Relaxed structures from a DFT study of N2 adsorbed on bare β-Ga2O3(010)

They can include metastable forms and reference structures, such as a clean host or a free molecule. Learned potentials proposed many of the starting structures, and made any amorphous part.

A slab (Ga48N2O72), relaxed in r2SCAN+rVV10 with the first 40 atoms held:
122
Lattice="11.595 0 0 -2.9132 11.8541 0 0 0 25" pbc="T T F"
O 1.456 0.069 5.014
O 7.253 0.069 5.014
O 1.499 3.641 5.036
O 7.296 3.641 5.036
O 4.134 3.983 5
O 9.931 3.983 5
O -1.263 7.878 5.001
O 4.535 7.878 5.001
O 1.372 8.219 5.035
O 7.17 8.219 5.035
O 1.415 11.791 5.014
O 7.213 11.791 5.014
Ga 1.415 1.8 5.404
Ga 7.213 1.8 5.404
Ga -0.049 4.481 5.366
Ga 5.748 4.481 5.366
Ga 2.92 7.38 5.366
Ga 8.718 7.38 5.366
Ga 1.456 10.06 5.404
Ga 7.253 10.06 5.404
Ga 4.34 0.983 6.488
Ga 10.137 0.983 6.488
Ga 3.006 4.064 6.47
Ga 8.803 4.064 6.47
Ga -0.135 7.796 6.471
Ga 5.663 7.796 6.471
Ga -1.469 10.877 6.488
Ga 4.329 10.877 6.488
O 0.099 5.854 6.574
O 5.896 5.854 6.574
O 2.772 6.006 6.574
O 8.57 6.006 6.574
O 0.068 2.008 6.723
O 5.866 2.008 6.723
O 2.818 2.07 6.684
O 8.616 2.07 6.684
O 0.053 9.79 6.684
O 5.85 9.79 6.684
O 2.803 9.852 6.723
O 8.6 9.852 6.723
O 1.494 0.001 8.088
O 4.291 0.003 8.089
O 10.091 0.01 8.099
O 1.558 3.88 8.129
O 7.355 3.878 8.127
O 4.184 4.073 8.06
O 9.98 4.072 8.056
O -1.314 7.792 8.06
O 4.481 7.787 8.06
O 1.311 7.982 8.128
O 7.105 7.982 8.127
O 4.379 11.853 8.088
Ga 1.326 1.908 8.247
Ga 7.125 1.906 8.247
Ga 0.004 4.92 8.194
Ga 5.803 4.922 8.196
Ga 2.862 6.936 8.195
Ga 8.661 6.944 8.192
Ga 1.546 9.952 8.243
Ga 7.341 9.957 8.243
Ga 8.797 4.026 9.548
Ga 4.32 1.013 9.601
Ga 10.117 1.015 9.623
Ga 3.001 4.02 9.552
Ga -0.132 7.836 9.553
Ga 5.664 7.832 9.551
Ga 4.348 10.847 9.6
Ga -1.452 10.851 9.6
O 0.144 1.858 9.74
O 5.944 1.852 9.742
O 2.769 2.055 9.664
O 8.562 2.051 9.67
O 0.042 5.933 9.704
O 2.837 5.93 9.71
O 5.83 5.927 9.713
O 8.624 5.935 9.701
O 0.102 9.806 9.674
O 5.901 9.798 9.672
O 2.728 9.996 9.737
O 8.532 9.984 9.733
O 10.058 3.947 11.049
O 1.504 3.859 11.117
O 4.26 3.918 11.078
O 7.307 3.857 11.111
O -1.394 7.934 11.081
O 4.407 7.942 11.081
O 1.36 7.996 11.112
O 7.165 7.993 11.126
O 10.022 0.049 11.222
O 4.222 0.078 11.221
O -1.363 11.779 11.222
O 4.441 11.765 11.228
Ga 1.289 1.871 11.341
Ga 7.129 1.862 11.334
Ga 5.789 4.939 11.311
Ga -0.012 4.953 11.304
Ga 2.882 6.91 11.309
Ga 8.683 6.892 11.311
Ga 1.543 9.992 11.321
Ga 7.353 9.975 11.315
Ga 4.371 1.46 12.42
Ga 2.909 4.132 12.391
Ga 8.73 4.111 12.379
Ga -0.04 7.721 12.393
Ga 5.757 7.714 12.396
Ga -1.506 10.396 12.416
Ga 4.282 10.367 12.407
Ga 10.154 1.326 12.533
O 8.634 2.279 12.74
O 0.166 1.933 12.801
O 5.989 1.938 12.797
O 2.823 2.295 12.768
O 8.669 5.843 12.781
O 2.872 5.863 12.782
O 0.001 5.992 12.784
O 5.793 5.986 12.786
O 5.832 9.549 12.788
O 0.035 9.559 12.768
O 2.665 9.901 12.795
O 8.466 9.938 12.808
N 9.876 0.049 14.414
N 6.931 11.422 15.393

A slab (Ga48N2O72), relaxed in r2SCAN+rVV10 with the first 40 atoms held:
122
Lattice="11.595 0 0 -2.9132 11.8541 0 0 0 25" pbc="T T F"
O 1.456 0.069 5.014
O 7.253 0.069 5.014
O 1.499 3.641 5.036
O 7.296 3.641 5.036
O 4.134 3.983 5
O 9.931 3.983 5
O -1.263 7.878 5.001
O 4.535 7.878 5.001
O 1.372 8.219 5.035
O 7.17 8.219 5.035
O 1.415 11.791 5.014
O 7.213 11.791 5.014
Ga 1.415 1.8 5.404
Ga 7.213 1.8 5.404
Ga -0.049 4.481 5.366
Ga 5.748 4.481 5.366
Ga 2.92 7.38 5.366
Ga 8.718 7.38 5.366
Ga 1.456 10.06 5.404
Ga 7.253 10.06 5.404
Ga 4.34 0.983 6.488
Ga 10.137 0.983 6.488
Ga 3.006 4.064 6.47
Ga 8.803 4.064 6.47
Ga -0.135 7.796 6.471
Ga 5.663 7.796 6.471
Ga -1.469 10.877 6.488
Ga 4.329 10.877 6.488
O 0.099 5.854 6.574
O 5.896 5.854 6.574
O 2.772 6.006 6.574
O 8.57 6.006 6.574
O 0.068 2.008 6.723
O 5.866 2.008 6.723
O 2.818 2.07 6.684
O 8.616 2.07 6.684
O 0.053 9.79 6.684
O 5.85 9.79 6.684
O 2.803 9.852 6.723
O 8.6 9.852 6.723
O 1.493 0.002 8.089
O 4.29 0.005 8.088
O 10.087 0.007 8.088
O 1.56 3.878 8.128
O 7.361 3.878 8.127
O 4.185 4.068 8.059
O 9.984 4.073 8.06
O -1.313 7.787 8.06
O 4.486 7.788 8.056
O 1.313 7.98 8.128
O 7.111 7.982 8.127
O 4.375 11.85 8.099
Ga 1.325 1.908 8.243
Ga 7.125 1.903 8.243
Ga 0.009 4.923 8.195
Ga 5.805 4.915 8.192
Ga 2.867 6.94 8.194
Ga 8.663 6.938 8.196
Ga 1.545 9.952 8.247
Ga 7.341 9.954 8.247
Ga 5.669 7.834 9.548
Ga 4.323 1.009 9.6
Ga 10.118 1.013 9.6
Ga 3.003 4.024 9.552
Ga 8.802 4.028 9.551
Ga -0.13 7.84 9.553
Ga -1.449 10.847 9.601
Ga 4.349 10.845 9.623
O 0.143 1.864 9.736
O 5.934 1.875 9.734
O 2.769 2.054 9.674
O 8.566 2.062 9.672
O 0.034 5.93 9.71
O 2.829 5.927 9.704
O 5.842 5.925 9.701
O 8.636 5.933 9.713
O 0.102 9.804 9.664
O 5.903 9.809 9.67
O 2.727 10.002 9.739
O 8.522 10.008 9.741
O 4.408 7.913 11.049
O 1.512 3.864 11.111
O 4.265 3.927 11.08
O 7.302 3.867 11.125
O 10.059 3.918 11.081
O -1.389 7.943 11.078
O 1.367 8.001 11.116
O 7.159 8.003 11.111
O 4.235 0.08 11.223
O 10.025 0.095 11.227
O -1.351 11.781 11.221
O 4.443 11.811 11.222
Ga 1.329 1.867 11.321
Ga 7.113 1.885 11.316
Ga -0.011 4.95 11.309
Ga 5.783 4.968 11.31
Ga 2.883 6.907 11.304
Ga 8.677 6.921 11.311
Ga 1.583 9.988 11.341
Ga 7.337 9.998 11.333
Ga 4.377 1.463 12.416
Ga 10.184 1.493 12.406
Ga 2.912 4.138 12.392
Ga 8.71 4.146 12.396
Ga -0.038 7.728 12.391
Ga 5.736 7.748 12.379
Ga -1.499 10.399 12.42
Ga 4.313 10.534 12.534
O 5.832 9.58 12.741
O 5.998 1.926 12.807
O 0.206 1.96 12.794
O 2.836 2.301 12.768
O 8.634 2.311 12.787
O 2.87 5.867 12.784
O 8.673 5.874 12.786
O -0.002 5.997 12.782
O 5.796 6.017 12.781
O 0.048 9.565 12.769
O 2.706 9.925 12.801
O 8.477 9.923 12.797
N 4.585 11.812 14.415
N 7.514 0.432 15.398

A slab (Ga48N2O72), relaxed in r2SCAN+rVV10 with the first 40 atoms held:
122
Lattice="11.595 0 0 -2.9132 11.8541 0 0 0 25" pbc="T T F"
O 1.456 0.069 5.014
O 7.253 0.069 5.014
O 1.499 3.641 5.036
O 7.296 3.641 5.036
O 4.134 3.983 5
O 9.931 3.983 5
O -1.263 7.878 5.001
O 4.535 7.878 5.001
O 1.372 8.219 5.035
O 7.17 8.219 5.035
O 1.415 11.791 5.014
O 7.213 11.791 5.014
Ga 1.415 1.8 5.404
Ga 7.213 1.8 5.404
Ga -0.049 4.481 5.366
Ga 5.748 4.481 5.366
Ga 2.92 7.38 5.366
Ga 8.718 7.38 5.366
Ga 1.456 10.06 5.404
Ga 7.253 10.06 5.404
Ga 4.34 0.983 6.488
Ga 10.137 0.983 6.488
Ga 3.006 4.064 6.47
Ga 8.803 4.064 6.47
Ga -0.135 7.796 6.471
Ga 5.663 7.796 6.471
Ga -1.469 10.877 6.488
Ga 4.329 10.877 6.488
O 0.099 5.854 6.574
O 5.896 5.854 6.574
O 2.772 6.006 6.574
O 8.57 6.006 6.574
O 0.068 2.008 6.723
O 5.866 2.008 6.723
O 2.818 2.07 6.684
O 8.616 2.07 6.684
O 0.053 9.79 6.684
O 5.85 9.79 6.684
O 2.803 9.852 6.723
O 8.6 9.852 6.723
O 1.492 0.003 8.086
O 4.292 0.005 8.09
O 7.291 -0.001 8.09
O 10.089 0.004 8.09
O 1.561 3.881 8.127
O 7.358 3.878 8.128
O 4.185 4.073 8.06
O 9.982 4.071 8.058
O -1.31 7.788 8.065
O 4.484 7.787 8.06
O 1.313 7.981 8.13
O 7.11 7.98 8.129
Ga 1.327 1.91 8.243
Ga 7.125 1.907 8.244
Ga 0.007 4.921 8.193
Ga 5.805 4.921 8.195
Ga 2.865 6.938 8.195
Ga 8.665 6.94 8.194
Ga 1.544 9.951 8.247
Ga 7.341 9.951 8.246
Ga 4.323 1.011 9.603
Ga 10.122 1.012 9.602
Ga 3.003 4.027 9.553
Ga 8.802 4.023 9.55
Ga -0.127 7.835 9.564
Ga 5.665 7.835 9.552
Ga -1.45 10.846 9.595
Ga 4.345 10.845 9.602
O 0.143 1.867 9.735
O 5.943 1.861 9.737
O 2.77 2.056 9.668
O 8.567 2.053 9.67
O 0.038 5.928 9.705
O 2.836 5.934 9.711
O 5.838 5.929 9.709
O 8.632 5.931 9.707
O 0.101 9.804 9.665
O 5.9 9.803 9.67
O 2.725 9.999 9.743
O 8.526 9.998 9.739
O 1.516 3.863 11.111
O 4.266 3.923 11.075
O 7.309 3.861 11.114
O 10.063 3.924 11.07
O -1.391 7.933 11.088
O 4.408 7.933 11.075
O 1.354 7.996 11.126
O 7.166 7.999 11.12
O 4.233 0.084 11.225
O 10.03 0.077 11.222
O -1.355 11.791 11.209
O 4.446 11.78 11.222
Ga 1.326 1.874 11.321
Ga 7.122 1.866 11.325
Ga 5.789 4.95 11.31
Ga -0.006 4.95 11.304
Ga 2.875 6.913 11.313
Ga 8.681 6.904 11.307
Ga 1.549 9.992 11.34
Ga 7.355 9.99 11.333
Ga 4.383 1.461 12.427
Ga 10.182 1.451 12.427
Ga 2.918 4.137 12.393
Ga 8.717 4.127 12.387
Ga -0.06 7.733 12.422
Ga 5.754 7.725 12.389
Ga -1.496 10.426 12.42
Ga 4.3 10.409 12.429
O 0.058 9.594 12.731
O 0.202 1.945 12.796
O 5.999 1.947 12.798
O 2.836 2.299 12.766
O 8.636 2.292 12.763
O 2.891 5.865 12.786
O 8.68 5.856 12.783
O 0.021 5.99 12.775
O 5.812 5.996 12.784
O 5.846 9.564 12.763
O 2.689 9.911 12.803
O 8.488 9.928 12.804
N -1.513 7.771 14.583
N 9.477 7.617 15.478
